Relaxed structures from a DFT study of these cases:
- Mo(CO)6 adsorbed on a full inhibitor layer of butanoic acid (bound by nPrCOOH + OH* → C4H7O2* + H2O; 3.4 per nm²) on amorphous SiO2 with 4.1 OH per nm²
- the reaction [C4H7O2]* + Mo(CO)6 → [C4H7O2]Mo(CO)5* + CO at a full inhibitor layer of butanoic acid (bound by nPrCOOH + OH* → C4H7O2* + H2O; 3.4 per nm²) on amorphous SiO2 with 4.1 OH per nm²
- the reaction Mo(CO)6 → Mo(CO)5* + CO at a full inhibitor layer of butanoic acid (bound by nPrCOOH + OH* → C4H7O2* + H2O; 3.4 per nm²) on amorphous SiO2 with 4.1 OH per nm²
- Mo(CO)6 adsorbed on a full inhibitor layer of butanoic acid (bound by nPrCOOH + OH* → C4H7O2* + H2O; 3.4 per nm²), less one molecule per cell, on amorphous SiO2 with 4.1 OH per nm²
- the reaction [C4H7O2]* + Mo(CO)6 → [C4H7O2]Mo(CO)5* + CO at a full inhibitor layer of butanoic acid (bound by nPrCOOH + OH* → C4H7O2* + H2O; 3.4 per nm²), less one molecule per cell, on amorphous SiO2 with 4.1 OH per nm²
- the reaction Mo(CO)6 → Mo(CO)5* + CO at a full inhibitor layer of butanoic acid (bound by nPrCOOH + OH* → C4H7O2* + H2O; 3.4 per nm²), less one molecule per cell, on amorphous SiO2 with 4.1 OH per nm²

They can include metastable forms and reference structures, such as a clean host or a free molecule. Learned potentials proposed many of the starting structures, and made any amorphous part.

A slab (C26H42MoO71Si29), relaxed in r2SCAN+rVV10 with the first 34 atoms held:
169
Lattice="12.0481 0 0 -0.1842 12.0409 0 0 0 32.5" pbc="T T F"
H 6.495 8.504 6
H 1.397 2.37 6.221
H 5.891 4.253 6.189
H 11.44 11.547 6.236
O 0.269 11.591 6.618
O 0.771 2.226 6.933
O 8.161 3.645 7.092
H 10.633 4.226 7.212
Si 6.606 3.958 7.436
Si 6.571 8.685 7.449
Si 0.771 0.764 7.654
O 7.192 10.182 7.744
H 2.94 4.14 7.884
Si 9.444 3.98 8.027
O 5.941 2.668 8.148
O 7.549 7.546 8.092
O 5.076 8.57 8.086
O 2.237 0.405 8.21
O 6.488 5.182 8.481
O 9.145 0.083 8.704
O 11.695 0.874 8.784
O 9.067 5.368 8.81
O 3.884 10.753 8.875
O 9.703 2.679 8.951
Si 7.654 6.183 8.968
Si 7.948 10.878 9.001
Si 3.326 0.06 9.347
Si 10.2 1.178 9.301
Si 4.285 9.267 9.312
O 8.806 9.659 9.647
O 2.968 8.441 9.835
O 6.863 11.426 10.101
O 5.329 9.28 10.562
O 2.308 11.819 10.685
Si 3.006 4.3 9.332
O 2.997 5.894 9.476
O 4.47 1.166 9.66
Si 5.355 2.52 9.659
O 4.377 3.751 9.985
O 1.802 3.597 10.163
O 7.303 6.462 10.513
Si 2.849 7.028 10.585
O 6.532 2.643 10.779
O 10.33 1.095 10.905
Si 9.199 9.479 11.217
O 1.408 6.799 11.306
O 10.687 9.992 11.492
O 11.734 3.274 11.558
O 4.131 7.04 11.591
O 9.043 3.179 11.747
Si 1.303 3.311 11.68
O 9.011 7.966 11.733
Si 7.104 11.489 11.712
Si 10.451 2.367 11.911
Si 4.985 8.397 11.928
Si 7.598 2.468 11.981
Si 7.679 7.069 11.952
Si 1.988 0.286 12.129
O 7.903 0.885 12.078
O 8.183 10.372 12.09
O 1.964 1.922 12.228
O 0.289 11.835 12.285
O 6.419 7.936 12.524
O 1.693 4.576 12.658
O 5.866 11.273 12.739
Si 1.17 6.119 12.762
Si 11.422 10.624 12.787
O 4.018 9.242 12.908
O 8.04 5.89 12.983
O 2.733 11.579 13.222
O 0.27 9.389 13.331
O 10.722 1.828 13.404
O 11.699 6.116 13.369
O 7.093 2.881 13.47
O 1.91 7.179 13.76
O 10.314 11.248 13.825
Si 3.35 10.28 13.965
Si 10.227 0.695 14.429
Si 1.141 8.502 14.362
Si 5.879 11.392 14.377
Si 8.547 5.672 14.492
O 9.222 4.206 14.625
O 6.141 0.885 14.808
O 8.701 1.052 14.811
Si 7.343 1.959 14.794
Si 11.253 6.556 14.879
O 9.66 6.803 14.898
O 2.308 9.462 14.912
O 7.146 10.474 14.913
O 4.507 10.796 14.953
H 2.811 1.631 15.244
O 0.697 11.918 15.201
H 9.882 4.076 15.316
O 7.181 5.872 15.384
H 4.769 6.435 15.415
O 0.033 7.866 15.383
H 4.682 4.69 15.506
H 9.468 9.839 15.697
O 11.03 0.871 15.864
O 11.595 5.283 15.865
H 2.436 5.551 15.893
C 0.29 0.533 16.024
O 7.2 2.864 16.128
C 4.59 5.604 16.101
C 7.556 10.544 16.207
C 2.993 1.996 16.256
H 2.554 2.994 16.34
H 8.391 8.62 16.299
H 4.071 2.088 16.394
C 8.725 9.649 16.478
C 3.182 5.711 16.672
C 7.08 5.658 16.717
O 5.337 8.683 16.82
O 7.017 11.271 17.007
H 2.772 0.043 17.131
H 3.008 6.705 17.097
C 11.445 5.107 17.22
C 5.657 5.58 17.191
C 0.874 1.053 17.298
C 2.397 1.057 17.3
H 8.832 1.168 17.349
O 8.062 5.551 17.416
H 0.463 2.05 17.472
C 7.19 2.456 17.46
H 3.011 4.978 17.464
O 11.289 3.992 17.633
H 9.243 2.817 17.732
H 10.71 7.018 17.706
H 5.582 4.661 17.779
H 0.398 6.867 17.811
C 4.756 8.875 17.784
O 1.05 9.772 17.832
H 5.526 6.393 17.912
H 10.282 9.332 17.905
C 9.299 9.812 17.878
C 8.527 2.02 17.961
H 0.469 0.422 18.099
O 6.174 2.53 18.085
C 11.51 6.349 18.053
H 9.469 10.876 18.071
H 2.732 1.359 18.295
C 2.021 9.609 18.415
H 8.252 8.153 18.81
H 7.418 9.713 18.932
C 8.395 9.229 18.956
C 8.54 1.669 19.441
O 4.931 0.232 19.503
C 11.38 6.083 19.543
Mo 3.713 9.24 19.519
C 4.361 11.204 19.457
H 7.724 0.972 19.645
H 9.473 1.138 19.653
H 10.41 5.617 19.732
H 0.091 5.357 19.843
C 3.156 7.285 19.755
O 2.86 6.2 19.96
H 8.809 9.379 19.954
H 7.508 3.439 20.148
H 10.748 8.086 20.085
H 9.269 3.575 20.152
H 0.441 7.836 20.183
C 8.434 2.895 20.338
C 11.519 7.362 20.354
C 5.349 8.782 20.679
C 2.644 9.689 21.21
O 6.228 8.496 21.347
H 8.453 2.616 21.392
H 11.431 7.163 21.423
O 2.036 9.952 22.139

A slab (C26H42MoO71Si29), relaxed in r2SCAN+rVV10 with the first 34 atoms held:
169
Lattice="12.0481 0 0 -0.1842 12.0409 0 0 0 32.5" pbc="T T F"
H 6.495 8.504 6
H 1.397 2.37 6.221
H 5.891 4.253 6.189
H 11.44 11.547 6.236
O 0.269 11.591 6.618
O 0.771 2.226 6.933
O 8.161 3.645 7.092
H 10.633 4.226 7.212
Si 6.606 3.958 7.436
Si 6.571 8.685 7.449
Si 0.771 0.764 7.654
O 7.192 10.182 7.744
H 2.94 4.14 7.884
Si 9.444 3.98 8.027
O 5.941 2.668 8.148
O 7.549 7.546 8.092
O 5.076 8.57 8.086
O 2.237 0.405 8.21
O 6.488 5.182 8.481
O 9.145 0.083 8.704
O 11.695 0.874 8.784
O 9.067 5.368 8.81
O 3.884 10.753 8.875
O 9.703 2.679 8.951
Si 7.654 6.183 8.968
Si 7.948 10.878 9.001
Si 3.326 0.06 9.347
Si 10.2 1.178 9.301
Si 4.285 9.267 9.312
O 8.806 9.659 9.647
O 2.968 8.441 9.835
O 6.863 11.426 10.101
O 5.329 9.28 10.562
O 2.308 11.819 10.685
Si 3.016 4.296 9.329
O 3.031 5.892 9.454
O 4.471 1.161 9.656
Si 5.357 2.511 9.656
O 4.381 3.741 9.991
O 1.804 3.605 10.157
O 7.299 6.458 10.512
Si 2.866 7.019 10.565
O 6.544 2.61 10.761
O 10.34 1.111 10.905
Si 9.176 9.472 11.224
O 1.419 6.785 11.264
O 10.644 10.028 11.526
O 11.735 3.288 11.557
O 4.138 7.031 11.582
Si 1.305 3.315 11.674
O 9.009 7.953 11.734
Si 7.096 11.49 11.715
O 9.03 3.186 11.758
Si 10.447 2.386 11.909
Si 4.988 8.389 11.924
Si 7.598 2.443 11.971
Si 7.676 7.054 11.955
Si 1.986 0.286 12.132
O 7.949 0.867 12.067
O 8.133 10.336 12.096
O 1.962 1.924 12.22
O 0.287 11.836 12.295
O 6.418 7.927 12.526
O 1.711 4.579 12.646
Si 1.183 6.122 12.724
Si 11.388 10.657 12.815
O 5.858 11.338 12.757
O 4.022 9.238 12.901
O 8.019 5.865 12.983
O 2.742 11.579 13.218
O 11.701 6.123 13.287
O 10.704 1.864 13.409
O 7.02 2.821 13.437
O 0.211 9.412 13.374
O 1.902 7.199 13.72
O 10.31 11.307 13.873
Si 3.349 10.272 13.956
Si 1.117 8.5 14.354
Si 5.881 11.384 14.401
Si 10.201 0.762 14.459
Si 8.504 5.679 14.507
O 9.085 4.191 14.713
Si 7.292 1.988 14.81
Si 11.268 6.506 14.811
O 6.147 0.851 14.929
O 8.681 1.133 14.865
O 9.683 6.759 14.857
O 2.279 9.476 14.89
O 7.175 10.47 14.869
O 4.514 10.754 14.956
O 0.939 0.245 15.168
H 2.312 2.62 15.265
O 7.173 6.096 15.391
O 0.029 7.813 15.362
H 4.767 6.9 15.475
H 9.54 4.001 15.56
O 11.668 5.22 15.745
H 9.473 9.809 15.673
O 10.997 0.98 15.895
H 8.457 8.432 15.894
C 0.285 0.804 16.016
O 7.03 3.009 16.045
H 4.61 5.327 16.233
C 7.47 10.24 16.177
C 2.625 2.832 16.29
H 3.696 3.041 16.278
C 8.698 9.404 16.332
C 4.659 6.398 16.44
H 2.505 6.621 16.505
H 2.113 3.743 16.617
C 7.187 6.19 16.743
H 2.85 0.774 16.872
C 11.234 4.895 16.996
O 10.484 3.961 17.136
C 3.377 6.858 17.119
O 6.773 10.657 17.07
C 2.317 1.663 17.218
C 0.829 1.348 17.301
C 5.884 6.672 17.306
H 3.383 7.939 17.283
C 6.842 2.842 17.393
O 8.184 5.945 17.381
H 6.003 7.754 17.466
H 7.332 0.826 17.646
H 8.721 1.899 17.63
H 0.231 2.214 17.595
H 11.731 6.791 17.749
H 10.643 10.857 17.68
H 9.928 8.454 17.786
C 9.188 9.259 17.764
O 1.025 9.63 17.816
C 7.703 1.788 18.021
O 6.042 3.536 17.955
H 0.625 0.578 18.056
H 0.833 5.548 18.107
C 11.802 5.748 18.081
H 3.251 6.37 18.09
H 2.683 1.889 18.223
H 5.786 6.224 18.295
C 9.802 10.545 18.303
H 9.072 11.356 18.311
H 8.36 8.937 18.401
O 4.973 0.186 18.525
C 1.644 9.973 18.714
C 4.065 11.608 19.147
H 10.078 5.651 19.339
H 10.168 10.414 19.324
C 11.161 5.56 19.444
C 7.686 1.831 19.542
H 8.116 3.949 19.697
H 9.54 2.916 19.789
H 11.354 4.546 19.803
H 8.088 0.887 19.921
H 6.65 1.896 19.881
C 8.493 3.001 20.088
H 11.466 7.602 20.097
O 4.552 7.937 20.193
C 3.902 8.874 20.22
Mo 2.743 10.569 20.348
C 11.693 6.586 20.433
H 0.73 6.509 20.544
C 1.797 0.225 20.562
O 1.173 1.171 20.712
H 8.45 3.041 21.177
H 11.249 6.46 21.421
C 1.446 9.599 21.603
C 3.851 11.144 21.977
O 0.722 9.086 22.322
O 4.473 11.456 22.881

A slab (C26H42MoO71Si29), relaxed in r2SCAN+rVV10 with the first 34 atoms held:
169
Lattice="12.0481 0 0 -0.1842 12.0409 0 0 0 32.5" pbc="T T F"
H 6.495 8.504 6
H 1.397 2.37 6.221
H 5.891 4.253 6.189
H 11.44 11.547 6.236
O 0.269 11.591 6.618
O 0.771 2.226 6.933
O 8.161 3.645 7.092
H 10.633 4.226 7.212
Si 6.606 3.958 7.436
Si 6.571 8.685 7.449
Si 0.771 0.764 7.654
O 7.192 10.182 7.744
H 2.94 4.14 7.884
Si 9.444 3.98 8.027
O 5.941 2.668 8.148
O 7.549 7.546 8.092
O 5.076 8.57 8.086
O 2.237 0.405 8.21
O 6.488 5.182 8.481
O 9.145 0.083 8.704
O 11.695 0.874 8.784
O 9.067 5.368 8.81
O 3.884 10.753 8.875
O 9.703 2.679 8.951
Si 7.654 6.183 8.968
Si 7.948 10.878 9.001
Si 3.326 0.06 9.347
Si 10.2 1.178 9.301
Si 4.285 9.267 9.312
O 8.806 9.659 9.647
O 2.968 8.441 9.835
O 6.863 11.426 10.101
O 5.329 9.28 10.562
O 2.308 11.819 10.685
Si 3.011 4.298 9.331
O 3.012 5.893 9.465
O 4.469 1.163 9.657
Si 5.356 2.514 9.656
O 4.379 3.745 9.988
O 1.803 3.601 10.159
O 7.308 6.458 10.514
Si 2.855 7.023 10.577
O 6.541 2.616 10.765
O 10.34 1.109 10.905
Si 9.188 9.48 11.221
O 1.412 6.789 11.288
O 10.657 10.034 11.513
O 11.736 3.286 11.563
O 4.135 7.032 11.584
Si 1.306 3.315 11.677
O 9.02 7.962 11.729
Si 7.101 11.49 11.714
O 9.033 3.185 11.757
Si 10.448 2.382 11.912
Si 4.992 8.388 11.922
Si 7.598 2.448 11.973
Si 7.689 7.062 11.954
Si 1.991 0.288 12.131
O 7.942 0.871 12.07
O 8.149 10.346 12.095
O 1.966 1.925 12.223
O 0.293 11.841 12.302
O 6.424 7.927 12.521
O 1.712 4.576 12.653
Si 1.181 6.118 12.75
Si 11.397 10.654 12.81
O 5.868 11.318 12.757
O 4.028 9.24 12.896
O 8.057 5.888 12.987
O 2.756 11.589 13.214
O 10.707 1.853 13.41
O 7.032 2.832 13.442
O 11.713 6.101 13.357
O 0.225 9.406 13.353
O 1.911 7.197 13.736
Si 3.358 10.278 13.95
O 10.308 11.294 13.865
Si 1.127 8.508 14.351
Si 5.889 11.379 14.399
Si 10.205 0.747 14.456
Si 8.521 5.684 14.514
O 9.103 4.197 14.705
Si 7.302 1.988 14.81
O 6.155 0.852 14.903
O 8.691 1.128 14.872
Si 11.285 6.518 14.878
O 9.698 6.749 14.924
O 2.29 9.482 14.879
O 7.176 10.458 14.889
O 4.52 10.757 14.954
H 2.541 2.233 15.08
O 0.936 0.117 15.169
O 7.168 6.091 15.372
H 4.723 6.715 15.445
O 0.041 7.848 15.373
H 9.561 4.029 15.563
H 9.446 9.793 15.793
O 11.025 0.951 15.883
O 11.782 5.317 15.878
C 0.311 0.743 15.99
C 2.818 2.571 16.081
H 3.898 2.722 16.098
O 7.023 2.991 16.054
H 2.345 3.544 16.249
H 8.409 8.46 16.16
C 7.441 10.317 16.215
H 4.562 5.189 16.297
C 4.615 6.271 16.438
H 2.461 6.507 16.509
C 8.651 9.48 16.478
C 7.148 6.113 16.725
H 2.882 0.599 16.932
O 10.443 3.94 17.011
C 11.371 4.716 17.015
C 2.402 1.559 17.142
C 3.34 6.78 17.096
O 6.738 10.82 17.059
C 0.894 1.359 17.225
H 3.353 7.87 17.186
C 5.844 6.59 17.283
H 0.363 2.292 17.422
C 6.947 2.839 17.417
O 8.126 5.817 17.372
H 5.944 7.68 17.4
H 8.915 2.062 17.485
H 11.081 8.711 17.557
O 1.276 10.047 17.572
H 7.639 0.89 17.758
C 9.097 9.507 17.932
C 7.964 1.91 18.003
O 6.122 3.461 18.023
H 1.183 4.678 17.952
H 9.88 7.496 18.022
H 0.618 0.695 18.053
H 2.76 1.888 18.122
H 3.221 6.361 18.099
C 0.175 5.031 18.203
C 10.223 8.518 18.202
H 9.414 10.524 18.184
H 0.269 6.123 18.258
H 5.761 6.177 18.288
C 1.866 10.263 18.525
H 8.24 9.287 18.573
O 5.182 0.463 18.835
H 10.556 8.581 19.24
H 9.682 5.18 19.329
C 4.226 11.841 19.345
H 11.483 3.379 19.353
H 10.135 1.232 19.546
C 8.135 2.073 19.504
C 11.718 4.436 19.51
H 8.43 3.105 19.713
H 8.857 0.067 19.898
H 7.173 1.923 19.997
O 4.795 8.157 20.009
C 9.172 1.103 20.051
C 10.497 5.167 20.054
C 4.079 9.042 20.086
H 0.482 4.468 20.239
H 10.745 6.202 20.299
Mo 2.824 10.658 20.3
C 1.815 0.259 20.579
O 1.161 1.183 20.744
H 10.133 4.689 20.965
H 9.335 1.251 21.119
C 1.436 9.463 21.216
O 0.656 8.782 21.7
C 3.707 11.045 22.114
O 4.186 11.26 23.127

A slab (C20H42O65Si29), relaxed in r2SCAN+rVV10 with the first 34 atoms held:
156
Lattice="12.0481 0 0 -0.1842 12.0409 0 0 0 30" pbc="T T F"
H 6.495 8.504 6
H 1.397 2.37 6.221
H 5.891 4.253 6.189
H 11.44 11.547 6.236
O 0.269 11.591 6.618
O 0.771 2.226 6.933
O 8.161 3.645 7.092
H 10.633 4.226 7.212
Si 6.606 3.958 7.436
Si 6.571 8.685 7.449
Si 0.771 0.764 7.654
O 7.192 10.182 7.744
H 2.94 4.14 7.884
Si 9.444 3.98 8.027
O 5.941 2.668 8.148
O 7.549 7.546 8.092
O 5.076 8.57 8.086
O 2.237 0.405 8.21
O 6.488 5.182 8.481
O 9.145 0.083 8.704
O 11.695 0.874 8.784
O 9.067 5.368 8.81
O 3.884 10.753 8.875
O 9.703 2.679 8.951
Si 7.654 6.183 8.968
Si 7.948 10.878 9.001
Si 3.326 0.06 9.346
Si 10.2 1.178 9.301
Si 4.285 9.267 9.312
O 8.806 9.659 9.647
O 2.968 8.441 9.835
O 6.863 11.426 10.101
O 5.329 9.28 10.562
O 2.308 11.819 10.685
Si 3.016 4.295 9.33
O 3.026 5.891 9.459
O 4.471 1.162 9.656
Si 5.358 2.511 9.656
O 4.382 3.742 9.99
O 1.806 3.598 10.155
O 7.303 6.455 10.514
Si 2.863 7.021 10.569
O 6.546 2.611 10.76
O 10.344 1.109 10.904
Si 9.172 9.476 11.227
O 1.416 6.788 11.269
O 10.64 10.028 11.532
O 11.738 3.288 11.558
O 4.134 7.035 11.586
Si 1.308 3.312 11.673
O 9.008 7.957 11.737
Si 7.094 11.497 11.713
O 9.037 3.187 11.755
Si 10.452 2.383 11.91
Si 4.988 8.39 11.925
Si 7.605 2.446 11.967
Si 7.679 7.053 11.958
Si 1.983 0.282 12.131
O 7.954 0.87 12.067
O 8.124 10.337 12.095
O 1.959 1.919 12.221
O 0.285 11.83 12.3
O 6.417 7.922 12.526
O 1.715 4.576 12.644
Si 1.185 6.118 12.728
O 5.842 11.362 12.74
Si 11.387 10.652 12.824
O 4.028 9.241 12.906
O 8.033 5.87 12.988
O 2.736 11.576 13.218
O 11.708 6.113 13.308
O 10.71 1.857 13.408
O 7.036 2.833 13.434
O 0.207 9.401 13.377
O 1.907 7.194 13.722
O 10.302 11.301 13.877
Si 3.347 10.274 13.96
Si 1.121 8.494 14.356
Si 5.869 11.409 14.383
Si 10.211 0.758 14.464
Si 8.52 5.658 14.509
O 9.108 4.169 14.687
Si 7.309 1.999 14.807
Si 11.282 6.494 14.835
O 7.156 10.475 14.827
O 6.151 0.873 14.916
O 8.693 1.137 14.872
O 9.695 6.733 14.887
O 2.282 9.47 14.892
O 4.51 10.778 14.952
O 0.919 0.092 15.192
H 2.335 2.45 15.213
O 7.18 6.045 15.395
O 0.039 7.81 15.376
H 9.573 3.968 15.528
H 4.736 6.799 15.48
H 9.353 9.507 15.495
O 11.701 5.218 15.775
O 11.027 0.973 15.889
H 8.174 8.321 15.925
C 0.3 0.712 16.024
O 7.048 3.015 16.049
C 7.48 10.254 16.127
C 2.682 2.675 16.224
H 3.754 2.864 16.174
H 4.646 5.188 16.166
C 8.599 9.273 16.251
C 4.645 6.25 16.421
H 2.198 3.602 16.547
H 2.485 6.36 16.481
C 7.173 6.094 16.749
H 2.887 0.624 16.848
C 11.242 4.826 16.994
O 6.878 10.771 17.035
O 10.488 3.887 17.072
C 3.339 6.615 17.111
C 2.377 1.53 17.183
H 10.994 10.298 17.241
C 0.882 1.25 17.299
C 5.854 6.54 17.306
H 3.286 7.685 17.329
C 6.815 2.81 17.384
O 8.164 5.841 17.394
H 5.944 7.621 17.484
H 7.339 0.798 17.589
H 0.315 2.138 17.588
C 9.194 9.169 17.644
H 8.699 1.9 17.675
H 9.712 8.21 17.727
H 9.655 11.282 17.846
O 5.98 3.472 17.935
H 11.653 6.676 17.893
C 10.153 10.313 17.942
C 7.667 1.754 18.014
H 0.677 0.494 18.067
H 0.822 5.471 18.149
C 11.783 5.615 18.14
H 3.236 6.075 18.057
H 2.768 1.766 18.176
H 5.755 6.069 18.284
H 8.386 9.152 18.378
H 10.558 10.243 18.953
H 10.071 5.35 19.388
C 7.576 1.731 19.532
C 11.156 5.278 19.481
H 11.375 4.238 19.73
H 6.524 1.741 19.824
H 7.906 3.853 19.817
H 7.996 0.785 19.886
H 9.369 2.876 19.904
C 8.31 2.902 20.168
H 11.427 7.245 20.348
C 11.665 6.203 20.576
H 0.701 6.13 20.69
H 8.232 2.879 21.257
H 11.212 5.961 21.538

A slab (C20H42O65Si29), relaxed in r2SCAN+rVV10 with the first 34 atoms held:
156
Lattice="12.0481 0 0 -0.1842 12.0409 0 0 0 30" pbc="T T F"
H 6.495 8.504 6
H 1.397 2.37 6.221
H 5.891 4.253 6.189
H 11.44 11.547 6.236
O 0.269 11.591 6.618
O 0.771 2.226 6.933
O 8.161 3.645 7.092
H 10.633 4.226 7.212
Si 6.606 3.958 7.436
Si 6.571 8.685 7.449
Si 0.771 0.764 7.654
O 7.192 10.182 7.744
H 2.94 4.14 7.884
Si 9.444 3.98 8.027
O 5.941 2.668 8.148
O 7.549 7.546 8.092
O 5.076 8.57 8.086
O 2.237 0.405 8.21
O 6.488 5.182 8.481
O 9.145 0.083 8.704
O 11.695 0.874 8.784
O 9.067 5.368 8.81
O 3.884 10.753 8.875
O 9.703 2.679 8.951
Si 7.654 6.183 8.968
Si 7.948 10.878 9.001
Si 3.326 0.06 9.346
Si 10.2 1.178 9.301
Si 4.285 9.267 9.312
O 8.806 9.659 9.647
O 2.968 8.441 9.835
O 6.863 11.426 10.101
O 5.329 9.28 10.562
O 2.308 11.819 10.685
Si 3.018 4.295 9.329
O 3.036 5.892 9.453
O 4.471 1.161 9.656
Si 5.359 2.51 9.656
O 4.383 3.741 9.992
O 1.806 3.603 10.154
O 7.305 6.452 10.517
Si 2.866 7.019 10.564
O 6.544 2.61 10.763
O 10.341 1.108 10.904
Si 9.174 9.472 11.226
O 1.417 6.783 11.256
O 10.644 10.024 11.529
O 11.734 3.287 11.55
O 4.135 7.033 11.583
Si 1.304 3.312 11.669
O 9.006 7.953 11.739
Si 7.095 11.494 11.713
O 9.034 3.186 11.756
Si 10.45 2.383 11.907
Si 4.985 8.392 11.924
Si 7.601 2.444 11.972
Si 7.673 7.054 11.962
Si 1.983 0.283 12.131
O 7.951 0.869 12.069
O 8.129 10.337 12.095
O 1.956 1.92 12.218
O 0.286 11.831 12.306
O 6.415 7.929 12.525
O 1.707 4.577 12.642
Si 1.18 6.12 12.716
O 5.846 11.352 12.742
Si 11.389 10.647 12.821
O 4.021 9.245 12.898
O 8.008 5.877 13.008
O 2.732 11.579 13.225
O 11.699 6.13 13.281
O 10.715 1.855 13.404
O 7.031 2.828 13.44
O 0.209 9.397 13.373
O 1.905 7.191 13.713
O 10.302 11.296 13.871
Si 3.345 10.272 13.96
Si 1.122 8.49 14.351
Si 5.872 11.397 14.385
Si 10.212 0.753 14.455
Si 8.518 5.662 14.52
O 9.111 4.172 14.686
Si 7.31 1.989 14.808
Si 11.282 6.494 14.814
O 7.159 10.468 14.836
O 6.155 0.862 14.918
O 8.695 1.129 14.862
O 9.698 6.738 14.876
O 2.285 9.46 14.89
O 4.511 10.769 14.95
O 0.716 12.034 15.272
O 0.043 7.801 15.37
H 9.586 3.968 15.518
O 7.21 6.046 15.455
H 9.382 9.559 15.512
O 11.707 5.198 15.72
O 11.024 0.972 15.881
H 8.233 8.333 15.918
C 0.277 0.655 16.068
O 7.065 2.995 16.062
C 7.483 10.245 16.137
H 2.68 1.787 16.301
C 8.628 9.293 16.259
H 1.487 3.071 16.354
C 7.288 6.086 16.812
C 1.944 2.271 16.948
C 11.32 4.784 16.957
H 5.744 7.5 16.993
O 6.865 10.741 17.046
O 10.574 3.842 17.062
H 5.233 5.831 17.06
C 0.864 1.24 17.315
H 10.971 10.404 17.308
C 6.911 2.782 17.407
O 8.31 5.812 17.395
C 5.998 6.523 17.426
H 7.432 0.766 17.568
H 8.804 1.859 17.587
H 9.779 8.257 17.725
C 9.215 9.191 17.656
H 1.329 0.426 17.878
H 0.08 1.694 17.922
H 3.391 3.571 17.906
H 11.703 6.617 17.894
H 9.574 11.32 17.89
C 7.791 1.716 17.981
O 6.118 3.448 18.012
H 0.97 5.487 17.967
C 10.114 10.374 17.988
C 11.929 5.559 18.078
C 2.625 2.845 18.181
H 8.401 9.119 18.382
H 3.12 2.058 18.754
H 1.905 3.333 18.844
C 6.013 6.569 18.943
H 10.498 10.313 19.009
H 4.303 7.896 19.137
H 3.9 6.177 19.188
H 6.333 5.595 19.317
H 6.757 7.298 19.278
C 7.784 1.681 19.502
C 11.468 5.131 19.459
H 10.378 5.194 19.5
C 4.64 6.92 19.497
H 11.719 4.077 19.611
H 8.211 0.728 19.826
H 9.615 2.79 19.795
H 8.171 3.797 19.765
H 6.749 1.7 19.851
C 8.568 2.839 20.104
H 11.831 7.038 20.423
H 1.143 5.92 20.518
C 0.053 5.986 20.546
H 4.648 6.949 20.587
H 8.534 2.822 21.195
H 11.772 5.672 21.537
